Sr4SbAsBr2 (P21/m)

Sr4SbAsBr2 was built from Sr2SbBr (R-3m; itself a constructed crystal) by making a 2 + 2 superlattice of Sb and Bi (10-10) planes ({211} on the underlying cubic axes), then replacing Bi by As.

We optimised the atoms and lattice with plane-wave HSE06 in VASP, keeping the symmetry. For comparison we relaxed it with r2SCAN (VASP) and the machine-learned potential PET-OMat-S.

Computing times, on virtual CPUs of a shared Intel Xeon server
Method | k-points | One run
HSE06 (VASP) | 3×2×1 | 4.9 min on 12 CPUs
r2SCAN (VASP) | 5×3×2 | 5.5 min on 6 CPUs
LAK (VASP) | 5×3×2 | 19 min on 2 CPUs
HSEsol (VASP) | 3×2×1 | 3.3 min on 16 CPUs
PET-OMat-S | n/a | under 1 s on 1 CPU
One run is the wall time to compute the 16-atom cell from scratch, at fixed geometry with those k-points, plus any analysis of its bands, orbitals and charges, which differs between methods. Semilocal runs correct the energies, forces and stresses of HSE06 (VASP) for a coarse k-mesh, and a single run's time leaves them out.

Spin-orbit coupling is left out of the properties listed below, though the crystal holds Sb. The formation energy's elemental references include the Br2 molecule. The HSE06 k-mesh is coarse, which can put its gap about 0.1 eV off.

The crystal is monoclinic (P21/m). Its primitive cell in fractional coordinates:
a, b, c = 4.665, 9.203, 13.263 Å; α, β, γ = 91.39°, 90°, 90°
Br 0 0.9911 0.5151
Br 0 0.5034 0.9955
Br 0.5 0.2589 0.2349
Br 0.5 0.7466 0.7545
Sr 0 0.5211 0.257
Sr 0 0.0241 0.7658
Sr 0.5 0.784 0.0047
Sr 0.5 0.2522 0.5246
Sr 0 0.466 0.7453
Sr 0 0.9978 0.2254
Sr 0.5 0.7289 0.493
Sr 0.5 0.2259 0.9842
As 0 0.0049 0.9957
As 0.5 0.2451 0.7543
Sb 0 0.4881 0.5004
Sb 0.5 0.7619 0.2496

At 0 K, PET-OMat-S finds no imaginary vibration in a supercell of 32 atoms.

Property | HSE06 | r2SCAN | PET-OMat-S
Band gap (eV) | 1.59 | 1.34 | n/a
Formation energy (eV/atom) | −1.696 | −1.819 | −1.566
Volume per atom (Å³) | 35.57 | 35.34 | 36.12
Bulk modulus (GPa) | n/a | n/a | 22

In HSE06 the gap is direct; the valence edge is mainly Sb p. vdW-DF3-opt2 typically makes a semiconductor's gap 1.2 eV too narrow. VdW-DF3-opt2 in the program Quantum ESPRESSO disagrees on the band gap, giving 0.83 eV. PBEsol in the program VASP disagrees on the band gap, giving 0.87 eV.